Relaxed point defects in BaC2 (R-3m)

Each is one defect in a periodic cell, named by the atoms that it adds and removes. Nearby atoms may have rearranged, and its site needn't be the most stable one. Unless it was free, the lattice is the bulk crystal's, which may come from another functional.

One Ba vacancy (Ba15C32, charge -2), loosely relaxed in r2SCAN:
47
Lattice="-5.2007 -9.0079 0 -10.4014 0 0 0 -6.0053 -9.893" pbc="T T T"
C -10.408 -11.999 -9.264
C -5.203 -11.9 -9.257
C -7.712 -7.544 -9.257
C -2.696 -7.546 -9.257
C -10.399 -12.012 -8.005
C -5.197 -11.965 -8.002
C -7.759 -7.532 -8.002
C -2.632 -7.534 -8.002
Ba -10.401 -8.805 -7.572
Ba -7.969 -4.612 -7.57
Ba -2.432 -4.611 -7.571
Ba -5.198 -8.993 -7.464
C -12.997 -10.507 -6.818
C -7.807 -10.505 -6.819
C -5.202 -5.994 -6.82
C -10.399 -5.999 -6.653
C -13.019 -10.502 -5.559
C -7.78 -10.501 -5.559
C -5.199 -6.026 -5.56
C -10.399 -6.002 -5.398
Ba -10.399 -12.013 -4.953
Ba -7.799 -7.5 -4.958
Ba -2.6 -7.497 -4.958
Ba -0.004 -3.003 -4.942
C -5.2 -9 -4.509
C -10.405 -8.982 -4.347
C -7.822 -4.505 -4.347
C -2.583 -4.506 -4.347
C -5.203 -9.011 -3.253
C -10.4 -9.013 -3.088
C -7.793 -4.503 -3.087
C -2.608 -4.504 -3.088
Ba -10.405 -5.997 -2.441
Ba -13.182 -10.406 -2.333
Ba -7.629 -10.411 -2.33
Ba -5.203 -6.205 -2.344
C -12.971 -7.479 -1.906
C -7.837 -7.476 -1.905
C -10.407 -3.044 -1.907
C -5.206 -2.994 -1.9
C -12.909 -7.456 -0.651
C -7.895 -7.452 -0.65
C -10.398 -3.107 -0.652
C -5.2 -3.004 -0.641
Ba -10.4 -9.004 -0.001
Ba -7.808 -4.496 -0.009
Ba -2.591 -4.49 -0.014

One C vacancy (Ba16C31, charge +2), loosely relaxed in r2SCAN:
47
Lattice="-5.2007 -9.0079 0 -10.4014 0 0 0 -6.0053 -9.893" pbc="T T T"
Ba -2.664 -10.568 -9.857
C -10.389 -12.061 -9.347
C -5.185 -12.097 -9.249
C -2.593 -7.516 -9.245
C -7.677 -7.476 -9.067
C -10.368 -12.065 -8.088
C -5.153 -12.36 -8.018
C -2.219 -7.403 -8.048
C -8.211 -7.272 -7.946
Ba -10.345 -9.202 -7.562
Ba -5.193 -9.022 -7.57
Ba -12.855 -13.458 -7.486
Ba -7.888 -13.507 -7.513
C -7.698 -10.481 -6.876
C -5.19 -6.111 -6.862
C -13.016 -10.499 -6.811
C -12.891 -10.623 -5.565
C -7.865 -10.572 -5.631
C -5.199 -5.991 -5.609
Ba -5.176 -11.88 -5.046
Ba -2.697 -7.689 -5.003
Ba -7.665 -7.596 -5.021
Ba -5.161 -3.041 -4.962
C -2.131 -4.949 -4.746
C -10.367 -8.738 -4.483
C -8.149 -4.731 -4.454
C -5.219 -9.048 -4.375
C -1.893 -4.411 -3.613
C -10.467 -9.065 -3.271
C -7.821 -4.518 -3.256
C -5.175 -9.129 -3.12
Ba -7.939 -10.314 -2.478
Ba -10.318 -6.193 -2.45
Ba -5.201 -6.078 -2.538
C -1.572 -3.802 -2.453
Ba -7.75 -1.588 -2.427
C -5.069 -3.14 -1.962
C -13.057 -7.481 -1.936
C -7.689 -7.468 -1.929
C -10.907 -3.357 -1.735
C -10.054 -2.948 -0.877
C -12.932 -7.562 -0.685
C -7.786 -7.523 -0.675
C -5.169 -3.069 -0.71
Ba -15.554 -9.084 -0.129
Ba -7.731 -4.549 -0.096
Ba -5.208 -0.048 -0.014

One C vacancy (Ba16C31, charge -2), loosely relaxed in r2SCAN:
47
Lattice="-5.2007 -9.0079 0 -10.4014 0 0 0 -6.0053 -9.893" pbc="T T T"
C -5.195 -12.054 -9.32
C -7.841 -7.475 -9.327
C -2.558 -7.481 -9.337
C -10.388 -12.049 -9.219
C -5.199 -12.144 -8.064
C -7.932 -7.439 -8.073
C -2.472 -7.443 -8.081
C -10.4 -12.009 -7.96
Ba -10.388 -9.039 -7.391
Ba -7.795 -4.51 -7.405
Ba -2.573 -4.51 -7.37
Ba -5.215 -9.003 -7.233
C -13.041 -10.485 -6.853
C -7.776 -10.493 -6.855
C -5.198 -6.049 -6.855
C -12.989 -10.519 -5.596
C -7.805 -10.502 -5.596
C -5.212 -5.997 -5.597
C -10.428 -6.002 -5.545
Ba -12.732 -7.369 -5.064
Ba -8.098 -7.348 -5.051
Ba -10.391 -3.273 -5.012
Ba -5.203 -3.011 -4.881
C -10.414 -9.102 -4.293
C -7.731 -4.46 -4.308
C -2.688 -4.463 -4.297
C -5.175 -9.008 -4.237
C -10.401 -9.069 -3.032
C -5.196 -9.008 -2.977
C -7.747 -4.456 -3.046
C -2.655 -4.458 -3.036
Ba -13.047 -10.479 -2.556
Ba -7.747 -10.475 -2.589
Ba -5.204 -6.063 -2.571
Ba -10.426 -5.975 -2.565
C -12.968 -7.474 -1.859
C -7.855 -7.47 -1.851
C -10.408 -3.036 -1.834
C -5.205 -3.01 -1.773
C -12.985 -7.499 -0.6
C -7.792 -7.501 -0.593
C -10.394 -3.034 -0.575
C -5.199 -3.002 -0.513
Ba -10.39 -9.015 -0.019
Ba -5.198 -9.01 -0.029
Ba -7.772 -4.508 -0.039
Ba -2.632 -4.49 -0.023

One C vacancy (Ba16C31, charge +3, atomic moments summing to 0.5 μB), loosely relaxed in r2SCAN:
47
Lattice="-5.2007 -9.0079 0 -10.4014 0 0 0 -6.0053 -9.893" pbc="T T T"
Ba -5.223 -6.058 -9.879
Ba -2.695 -10.574 -9.79
C -10.348 -12.015 -9.365
C -2.582 -7.495 -9.256
C -5.21 -12.103 -9.248
C -7.715 -7.489 -9.145
C -10.398 -12.035 -8.107
C -2.224 -7.408 -8.05
C -5.141 -12.361 -8.017
C -8.14 -7.321 -7.972
Ba -7.915 -13.495 -7.573
Ba -5.209 -8.995 -7.556
Ba -12.841 -13.472 -7.487
Ba -10.338 -9.187 -7.519
C -5.188 -6.1 -6.855
C -13.039 -10.497 -6.802
C -7.686 -10.497 -6.843
C -12.882 -10.601 -5.557
C -7.866 -10.619 -5.601
C -5.169 -5.98 -5.602
Ba -5.11 -11.853 -5.094
Ba -2.714 -7.681 -5.009
Ba -7.618 -7.593 -5.029
Ba -5.208 -3.041 -4.98
C -2.129 -4.914 -4.777
C -10.355 -8.738 -4.48
C -8.118 -4.716 -4.45
C -5.204 -9.052 -4.346
C -1.886 -4.419 -3.637
C -10.474 -9.058 -3.267
C -7.865 -4.517 -3.231
C -5.165 -9.187 -3.095
Ba -7.963 -10.304 -2.478
Ba -5.225 -6.086 -2.531
Ba -10.248 -6.258 -2.416
C -1.612 -3.865 -2.444
Ba -7.734 -1.568 -2.441
C -13.04 -7.432 -1.95
C -5.073 -3.135 -1.96
C -7.669 -7.491 -1.937
C -10.959 -3.389 -1.75
C -10.13 -2.986 -0.869
C -12.925 -7.528 -0.699
C -7.794 -7.528 -0.685
C -5.164 -3.057 -0.707
Ba -15.553 -9.051 -0.129
Ba -7.708 -4.539 -0.074

One C vacancy (Ba16C31, charge +1, atomic moments summing to 0.5 μB), loosely relaxed in r2SCAN:
47
Lattice="-5.2007 -9.0079 0 -10.4014 0 0 0 -6.0053 -9.893" pbc="T T T"
C -5.19 -12.052 -9.265
C -10.411 -12.004 -9.282
C -2.558 -7.49 -9.263
C -7.856 -7.475 -9.163
C -5.107 -12.304 -8.034
C -10.353 -12.034 -8.025
C -2.306 -7.448 -8.03
C -8.102 -7.331 -7.936
Ba -7.84 -13.494 -7.522
Ba -12.814 -13.444 -7.474
Ba -10.367 -9.198 -7.478
Ba -5.185 -9.015 -7.499
C -13.019 -10.498 -6.812
C -7.701 -10.503 -6.833
C -5.157 -6.091 -6.83
C -12.877 -10.592 -5.564
C -7.783 -10.633 -5.583
C -5.078 -5.959 -5.581
C -1.382 -5.219 -5.051
Ba -15.473 -11.889 -4.992
Ba -13.046 -7.687 -4.991
Ba -7.676 -7.582 -4.915
Ba -5.111 -3.041 -4.825
C -5.205 -9.007 -4.354
C -10.331 -8.82 -4.433
C -7.936 -4.665 -4.437
C -2.141 -4.769 -4.071
C -10.354 -9.001 -3.186
C -7.785 -4.548 -3.192
C -5.188 -9.017 -3.096
C -2.79 -4.379 -2.997
Ba -10.433 -5.986 -2.468
Ba -5.173 -5.982 -2.471
Ba -7.772 -1.519 -2.46
Ba -2.604 -1.535 -2.458
C -13.017 -7.547 -1.901
C -7.757 -7.52 -1.902
C -10.361 -2.971 -1.898
C -5.325 -2.932 -1.803
C -12.946 -7.534 -0.643
C -7.802 -7.507 -0.644
C -10.358 -3.033 -0.64
C -5.225 -2.984 -0.55
Ba -10.376 -8.996 -0.077
Ba -5.173 -9.017 -0.145
Ba -7.792 -4.534 -0.076
Ba -2.62 -4.493 -0.053

One C vacancy (Ba16C31, charge -1, atomic moments summing to 0.5 μB), loosely relaxed in r2SCAN:
47
Lattice="-5.2007 -9.0079 0 -10.4014 0 0 0 -6.0053 -9.893" pbc="T T T"
C -5.197 -12.048 -9.304
C -7.847 -7.487 -9.307
C -2.559 -7.482 -9.318
C -10.383 -12.037 -9.23
C -7.947 -7.454 -8.052
C -2.453 -7.441 -8.064
C -5.217 -12.147 -8.049
C -10.408 -12.015 -7.971
Ba -7.821 -13.492 -7.392
Ba -10.403 -9.081 -7.431
Ba -7.799 -4.527 -7.386
Ba -5.241 -9.036 -7.277
C -5.2 -6.075 -6.856
C -13.055 -10.486 -6.849
C -7.791 -10.498 -6.842
C -13.003 -10.507 -5.592
C -7.811 -10.507 -5.583
C -5.196 -6.026 -5.598
C -10.318 -5.924 -5.633
Ba -12.829 -7.402 -5.02
Ba -8.048 -7.347 -5.019
Ba -10.392 -3.295 -4.994
Ba -5.193 -3 -4.886
C -10.434 -9.033 -4.331
C -5.188 -9.006 -4.257
C -7.69 -4.458 -4.293
C -2.673 -4.493 -4.315
C -10.39 -9.048 -3.072
C -2.629 -4.462 -3.056
C -5.198 -8.998 -2.998
C -7.742 -4.444 -3.033
Ba -7.742 -10.481 -2.572
Ba -5.196 -6.05 -2.553
Ba -13.049 -10.474 -2.533
Ba -10.43 -5.991 -2.451
C -12.982 -7.479 -1.866
C -7.837 -7.468 -1.859
C -10.404 -3.025 -1.847
C -5.186 -2.994 -1.793
C -12.975 -7.5 -0.607
C -7.802 -7.5 -0.601
C -10.401 -3.04 -0.587
C -5.197 -2.996 -0.533
Ba -5.185 -9 -0.043
Ba -7.759 -4.483 -0.012
Ba -2.655 -4.487 -0.022
Ba -5.203 -0.045 -0.011

One interstitial C atom (Ba16C33, charge +2), loosely relaxed in r2SCAN:
49
Lattice="-5.2007 -9.0079 0 -10.4014 0 0 0 -6.0053 -9.893" pbc="T T T"
C -10.39 -12.021 -9.305
C -5.158 -11.988 -9.314
C -7.807 -7.553 -9.196
C -2.573 -7.545 -9.245
C -5.195 -12.702 -8.273
C -10.422 -11.987 -8.047
C -8.011 -7.473 -7.956
C -2.398 -7.529 -7.997
Ba -8.101 -13.559 -7.615
Ba -10.382 -9.19 -7.453
Ba -5.196 -9.029 -7.532
Ba -7.541 -4.553 -7.439
C -10.374 -4.58 -7.245
C -13.121 -10.599 -6.836
C -7.638 -10.635 -6.826
C -5.176 -6.146 -6.808
C -10.956 -5.019 -6.187
C -7.762 -10.712 -5.574
C -12.907 -10.609 -5.595
C -5.067 -5.962 -5.567
C -11.553 -5.383 -5.096
Ba -13.069 -7.769 -4.952
Ba -7.681 -7.61 -4.925
Ba -15.413 -11.764 -4.759
Ba -5.189 -3.018 -4.84
C -10.333 -8.848 -4.423
C -7.882 -4.684 -4.392
C -5.229 -8.962 -4.327
C -1.982 -4.86 -4.141
C -10.363 -9.04 -3.178
C -5.196 -9.021 -3.071
C -7.779 -4.546 -3.144
C -2.669 -4.501 -3.145
Ba -5.166 -6.023 -2.453
Ba -10.311 -6.087 -2.381
Ba -2.62 -1.557 -2.445
Ba -7.721 -1.536 -2.392
C -12.999 -7.587 -1.88
C -7.748 -7.575 -1.889
C -5.237 -2.989 -1.863
C -10.331 -2.984 -1.835
C -12.913 -7.571 -0.623
C -7.859 -7.573 -0.636
C -10.371 -3.095 -0.583
C -5.191 -2.984 -0.607
Ba -7.74 -4.535 -0.063
Ba -2.605 -4.538 -0.056
Ba -10.392 -0.107 -0.114
Ba -5.199 -0.084 -0.099

One interstitial C atom (Ba16C33, charge +4, atomic moments summing to 1.1 μB), relaxed in r2SCAN:
49
Lattice="-5.2007 -9.0079 0 -10.4014 0 0 0 -6.0053 -9.893" pbc="T T T"
C -10.408 -12.007 -9.306
C -7.811 -7.486 -9.23
C -2.594 -7.49 -9.234
C -5.189 -12.003 -8.721
C -10.398 -11.986 -8.048
C -7.928 -7.441 -7.974
C -2.469 -7.446 -7.979
C -5.194 -12.966 -7.879
Ba -10.4 -9.162 -7.534
Ba -5.206 -8.991 -7.509
Ba -12.699 -13.495 -7.437
Ba -8.095 -13.495 -7.439
C -10.396 -4.991 -7.062
C -13.141 -10.561 -6.806
C -7.684 -10.561 -6.811
C -5.2 -6.072 -6.812
C -10.4 -5.958 -6.227
C -12.872 -10.477 -5.578
C -7.904 -10.477 -5.572
C -5.201 -5.949 -5.559
C -10.404 -6.924 -5.387
Ba -7.5 -7.538 -4.925
Ba -2.905 -7.535 -4.937
Ba -5.189 -3.026 -4.862
Ba -5.199 -11.87 -4.827
C -10.405 -7.985 -4.606
C -7.929 -4.577 -4.387
C -2.472 -4.581 -4.392
C -5.202 -9.048 -4.321
C -10.41 -9.01 -3.839
C -5.191 -9.009 -3.064
C -7.788 -4.533 -3.134
C -2.598 -4.54 -3.137
Ba -7.782 -1.56 -2.47
Ba -2.608 -1.552 -2.477
Ba -5.199 -5.966 -2.421
Ba -10.401 -5.882 -2.331
C -12.896 -7.621 -1.858
C -7.899 -7.628 -1.858
C -10.401 -2.954 -1.872
C -5.196 -2.949 -1.869
C -13.072 -7.416 -0.626
C -7.729 -7.41 -0.627
C -10.396 -3.066 -0.618
C -5.202 -3.027 -0.613
Ba -10.398 -0.142 -0.165
Ba -7.788 -4.454 -0.019
Ba -2.614 -4.454 -0.027
Ba -5.199 -0.047 -0.016

One interstitial C atom (Ba16C33, charge -2), relaxed in r2SCAN:
49
Lattice="-5.2007 -9.0079 0 -10.4014 0 0 0 -6.0053 -9.893" pbc="T T T"
Ba -5.217 -6.034 -9.887
Ba -10.404 -6.06 -9.682
C -5.199 -12.057 -9.414
C -10.424 -12.058 -9.3
C -7.793 -7.548 -9.308
C -2.611 -7.537 -9.29
C -5.163 -11.737 -8.195
C -7.753 -7.437 -8.05
C -10.435 -12.089 -8.041
C -2.609 -7.429 -8.031
Ba -7.891 -13.437 -7.463
Ba -10.389 -9.22 -7.47
Ba -12.975 -13.454 -7.434
Ba -5.18 -8.947 -7.429
C -12.988 -10.504 -6.815
C -7.813 -10.517 -6.82
C -5.205 -5.995 -6.821
C -10.346 -6.598 -6.724
C -10.545 -5.205 -6.498
C -12.984 -10.52 -5.555
C -7.811 -10.516 -5.56
C -5.199 -5.996 -5.56
C -10.314 -5.987 -5.372
Ba -5.215 -11.951 -4.957
Ba -12.914 -7.506 -5.013
Ba -7.862 -7.533 -5.012
Ba -5.207 -3.062 -4.855
C -7.806 -4.567 -4.358
C -2.614 -4.564 -4.353
C -10.401 -9.104 -4.315
C -5.186 -8.981 -4.315
C -10.394 -9.038 -3.057
C -5.187 -9.02 -3.055
C -7.786 -4.469 -3.099
C -2.595 -4.475 -3.094
Ba -13.029 -10.498 -2.463
Ba -5.198 -6.108 -2.511
Ba -10.38 -5.991 -2.451
Ba -2.575 -1.496 -2.451
C -12.982 -7.516 -1.872
C -7.81 -7.52 -1.887
C -5.2 -3.059 -1.882
C -10.4 -3.027 -1.872
C -13.002 -7.521 -0.612
C -7.815 -7.513 -0.628
C -10.398 -3.016 -0.611
C -5.187 -2.951 -0.626
Ba -7.725 -4.475 -0.068
Ba -2.652 -4.49 -0.05

One interstitial C atom (Ba16C33, charge +3, atomic moments summing to 0.5 μB), loosely relaxed in r2SCAN:
49
Lattice="-5.2007 -9.0079 0 -10.4014 0 0 0 -6.0053 -9.893" pbc="T T T"
Ba -5.208 -6.072 -9.86
C -10.41 -11.999 -9.287
C -7.826 -7.501 -9.225
C -2.587 -7.505 -9.236
C -5.174 -11.992 -8.865
C -5.194 -12.904 -7.976
C -10.401 -11.975 -8.029
C -7.9 -7.456 -7.967
C -2.501 -7.459 -7.979
Ba -10.404 -9.134 -7.476
Ba -5.196 -9.074 -7.501
Ba -12.724 -13.481 -7.424
Ba -8.08 -13.498 -7.418
C -10.403 -4.919 -7.125
C -7.698 -10.569 -6.809
C -13.079 -10.548 -6.813
C -5.2 -6.087 -6.802
C -10.406 -5.889 -6.287
C -12.967 -10.526 -5.557
C -7.855 -10.506 -5.56
C -5.195 -5.967 -5.55
C -10.384 -6.785 -5.364
Ba -2.898 -7.559 -4.922
Ba -7.504 -7.549 -4.905
Ba -5.201 -11.929 -4.843
Ba -5.2 -2.972 -4.85
C -10.406 -7.94 -4.694
C -2.524 -4.586 -4.361
C -5.201 -9.077 -4.313
C -7.874 -4.578 -4.347
C -10.407 -9.011 -4.001
C -5.192 -9.008 -3.057
C -7.768 -4.546 -3.092
C -2.612 -4.549 -3.104
Ba -7.801 -1.547 -2.469
Ba -2.613 -1.542 -2.476
Ba -5.194 -5.951 -2.379
Ba -10.392 -5.959 -2.34
C -12.902 -7.629 -1.859
C -7.884 -7.625 -1.857
C -10.403 -2.987 -1.863
C -5.198 -2.915 -1.862
C -13.009 -7.455 -0.615
C -7.803 -7.459 -0.61
C -10.395 -3.051 -0.606
C -5.2 -3 -0.607
Ba -10.406 -0.106 -0.132
Ba -7.8 -4.477 -0.005
Ba -2.585 -4.469 -0.012

One interstitial C atom (Ba16C33, charge +5, atomic moments summing to 0.4 μB), loosely relaxed in r2SCAN:
49
Lattice="-5.2007 -9.0079 0 -10.4014 0 0 0 -6.0053 -9.893" pbc="T T T"
C -10.408 -12.004 -9.306
C -7.815 -7.495 -9.229
C -2.578 -7.486 -9.233
C -5.201 -12.012 -8.744
C -10.394 -11.978 -8.047
C -2.48 -7.452 -7.976
C -7.925 -7.448 -7.972
C -5.199 -12.966 -7.891
Ba -10.406 -9.179 -7.545
Ba -5.204 -8.991 -7.506
Ba -12.699 -13.482 -7.442
Ba -8.098 -13.494 -7.439
C -10.396 -4.983 -7.067
C -13.119 -10.561 -6.81
C -7.688 -10.559 -6.812
C -5.203 -6.084 -6.809
C -10.401 -5.949 -6.231
C -12.893 -10.476 -5.572
C -7.896 -10.475 -5.571
C -5.194 -5.944 -5.558
C -10.404 -6.915 -5.392
Ba -7.489 -7.537 -4.932
Ba -2.923 -7.548 -4.918
Ba -5.202 -11.864 -4.834
Ba -5.198 -3.04 -4.846
C -10.399 -7.972 -4.61
C -7.917 -4.574 -4.387
C -2.476 -4.577 -4.391
C -5.203 -9.056 -4.324
C -10.393 -9.004 -3.85
C -5.188 -9.009 -3.066
C -7.802 -4.539 -3.131
C -2.592 -4.535 -3.136
Ba -7.778 -1.549 -2.479
Ba -2.622 -1.539 -2.48
Ba -5.197 -5.944 -2.435
Ba -10.398 -5.875 -2.313
C -12.902 -7.617 -1.859
C -7.858 -7.597 -1.867
C -10.403 -2.958 -1.868
C -5.202 -2.968 -1.873
C -13.07 -7.422 -0.623
C -7.774 -7.441 -0.617
C -10.397 -3.062 -0.613
C -5.198 -3.005 -0.613
Ba -10.4 -0.159 -0.163
Ba -7.782 -4.476 -0.01
Ba -2.6 -4.455 -0.01
Ba -5.202 -0.062 -0.001

One interstitial C atom (Ba16C33, charge -1, atomic moments summing to 0.4 μB), relaxed in r2SCAN:
49
Lattice="-5.2007 -9.0079 0 -10.4014 0 0 0 -6.0053 -9.893" pbc="T T T"
Ba -10.414 -6.02 -9.664
C -5.185 -12.009 -9.374
C -10.432 -12.047 -9.33
C -7.791 -7.525 -9.317
C -2.604 -7.511 -9.27
C -10.474 -12.08 -8.073
C -5.123 -11.815 -8.131
C -7.722 -7.459 -8.059
C -2.572 -7.455 -8.011
Ba -7.984 -13.427 -7.478
Ba -10.384 -9.251 -7.492
Ba -12.931 -13.451 -7.424
Ba -5.168 -8.965 -7.417
C -12.984 -10.508 -6.81
C -7.802 -10.523 -6.83
C -5.212 -5.996 -6.815
C -10.203 -6.644 -6.627
C -10.689 -5.319 -6.598
C -12.995 -10.518 -5.55
C -7.818 -10.528 -5.57
C -5.202 -6.011 -5.556
C -10.246 -5.887 -5.387
Ba -5.247 -11.992 -5.01
Ba -7.85 -7.552 -5.001
Ba -12.941 -7.522 -4.979
Ba -5.219 -3.031 -4.836
C -2.622 -4.554 -4.351
C -7.802 -4.537 -4.36
C -10.41 -9.059 -4.332
C -5.187 -8.993 -4.318
C -10.405 -9.026 -3.073
C -5.197 -9.016 -3.058
C -7.769 -4.481 -3.101
C -2.606 -4.492 -3.092
Ba -13.072 -10.492 -2.473
Ba -7.757 -10.49 -2.453
Ba -5.202 -6.105 -2.503
Ba -10.366 -5.972 -2.447
C -12.989 -7.513 -1.868
C -7.811 -7.518 -1.881
C -10.407 -3.009 -1.878
C -5.195 -3.015 -1.874
C -13.01 -7.518 -0.608
C -7.811 -7.506 -0.622
C -10.395 -3.018 -0.619
C -5.18 -2.97 -0.615
Ba -7.709 -4.474 -0.064
Ba -2.649 -4.495 -0.047
Ba -5.227 -0.034 -0.045

C in place of one Ba atom (Ba15C33, charge -2), relaxed in r2SCAN:
48
Lattice="-5.2007 -9.0079 0 -10.4014 0 0 0 -6.0053 -9.893" pbc="T T T"
Ba -12.911 -10.57 -9.759
C -10.214 -12.127 -9.272
C -5.112 -11.859 -9.211
C -7.679 -7.578 -9.232
C -2.685 -7.623 -9.227
C -10.366 -12.045 -8.025
C -5.122 -11.955 -7.957
C -7.723 -7.575 -7.975
C -2.62 -7.597 -7.97
Ba -2.283 -4.681 -7.642
Ba -10.334 -8.799 -7.547
Ba -7.955 -4.676 -7.54
Ba -5.201 -9.019 -7.433
C -12.953 -10.532 -6.81
C -7.767 -10.524 -6.794
C -5.177 -6.041 -6.81
C -10.336 -6.042 -6.631
C -13.003 -10.53 -5.552
C -5.213 -6.119 -5.552
C -7.718 -10.491 -5.536
C -10.368 -6.046 -5.377
Ba -10.419 -12.022 -5.026
Ba -15.551 -11.962 -4.913
Ba -13.04 -7.593 -4.919
Ba -7.802 -7.53 -4.829
C -10.399 -9.054 -4.355
C -2.569 -4.552 -4.443
C -7.765 -4.52 -4.32
C -5.05 -9.127 -3.745
C -2.614 -4.524 -3.184
C -10.451 -9.097 -3.097
C -7.777 -4.502 -3.06
C -5.884 -8.637 -2.88
Ba -10.494 -5.979 -2.467
Ba -2.597 -1.722 -2.358
Ba -13.251 -10.383 -2.323
Ba -5.028 -5.926 -2.343
C -6.779 -8.085 -2.061
C -8.091 -7.406 -1.889
C -10.417 -3.11 -1.86
C -12.946 -7.45 -1.849
C -5.198 -3.015 -1.811
C -7.427 -7.653 -0.729
C -12.869 -7.48 -0.595
C -10.377 -3.144 -0.604
C -5.177 -3.019 -0.552
Ba -10.348 -9.03 -0.046
Ba -7.786 -4.544 -0.022

C in place of one Ba atom (Ba15C33, charge -4), loosely relaxed in r2SCAN:
48
Lattice="-5.2007 -9.0079 0 -10.4014 0 0 0 -6.0053 -9.893" pbc="T T T"
Ba -7.868 -10.523 -9.875
C -10.413 -12.043 -9.278
C -7.739 -7.616 -9.271
C -2.664 -7.613 -9.277
C -5.153 -11.529 -9.183
C -5.254 -12.915 -9.103
C -10.408 -12.012 -8.017
C -7.763 -7.617 -8.014
C -2.614 -7.634 -8.021
C -5.237 -12.035 -7.855
Ba -8.048 -4.694 -7.66
Ba -5.184 -9.134 -7.552
Ba -2.38 -4.714 -7.644
Ba -10.392 -8.909 -7.496
C -5.196 -6.051 -6.93
C -13.007 -10.643 -6.821
C -7.817 -10.632 -6.82
C -10.393 -6.151 -6.578
C -5.191 -6.092 -5.671
C -13.007 -10.544 -5.562
C -7.809 -10.541 -5.56
C -10.411 -6.042 -5.329
Ba -5.214 -3.149 -4.987
Ba -0.027 -3.042 -5.006
Ba -2.649 -7.566 -4.922
Ba -7.73 -7.539 -4.945
C -5.206 -9.113 -4.546
C -10.399 -9.062 -4.418
C -7.819 -4.587 -4.324
C -2.599 -4.585 -4.327
C -5.201 -9.004 -3.292
C -10.395 -8.992 -3.159
C -7.795 -4.558 -3.065
C -2.614 -4.557 -3.068
Ba -7.692 -10.455 -2.419
Ba -10.399 -6.06 -2.428
Ba -7.945 -1.46 -2.389
Ba -5.198 -6.419 -2.002
C -5.211 -2.93 -2.007
C -12.908 -7.589 -1.932
C -7.889 -7.585 -1.926
C -10.416 -3.072 -1.901
C -5.207 -2.82 -0.753
C -12.898 -7.434 -0.679
C -7.917 -7.414 -0.676
C -10.381 -3.136 -0.645
Ba -10.416 -9.018 -0.074
Ba -12.909 -4.481 -0.02

C in place of one Ba atom (Ba15C33, charge -1, atomic moments summing to 0.5 μB), loosely relaxed in r2SCAN:
48
Lattice="-5.2007 -9.0079 0 -10.4014 0 0 0 -6.0053 -9.893" pbc="T T T"
Ba -12.893 -10.58 -9.737
C -10.226 -12.118 -9.276
C -5.145 -11.866 -9.254
C -2.702 -7.617 -9.256
C -7.658 -7.588 -9.233
C -10.385 -12.036 -8.031
C -5.131 -11.971 -8
C -7.73 -7.573 -7.978
C -2.605 -7.588 -8.002
Ba -10.332 -8.779 -7.582
Ba -7.966 -4.694 -7.589
Ba -2.293 -4.679 -7.57
Ba -5.207 -9.015 -7.49
C -12.978 -10.52 -6.793
C -7.756 -10.522 -6.779
C -5.184 -6.054 -6.791
C -10.338 -6.042 -6.621
C -13.033 -10.508 -5.536
C -7.662 -10.491 -5.523
C -5.175 -6.163 -5.536
C -10.391 -6.037 -5.368
Ba -10.442 -12.012 -5.078
Ba -15.521 -11.994 -4.938
Ba -13.001 -7.596 -4.946
Ba -7.813 -7.518 -4.861
C -10.377 -9.059 -4.353
C -2.567 -4.543 -4.44
C -7.757 -4.525 -4.33
C -5.099 -9.086 -3.655
C -2.606 -4.519 -3.183
C -10.394 -9.083 -3.093
C -7.746 -4.545 -3.07
C -5.887 -8.626 -2.756
Ba -10.506 -5.97 -2.47
Ba -4.999 -5.827 -2.387
Ba -2.663 -1.784 -2.402
Ba -7.949 -1.419 -2.289
C -6.795 -8.097 -1.915
C -12.981 -7.481 -1.889
C -8.078 -7.394 -1.866
C -10.413 -3.06 -1.9
C -5.224 -3.003 -1.829
C -7.454 -7.697 -0.668
C -12.869 -7.474 -0.637
C -10.38 -3.152 -0.647
C -5.197 -3.013 -0.571
Ba -10.349 -9.012 -0.009
Ba -7.786 -4.557 -0.004
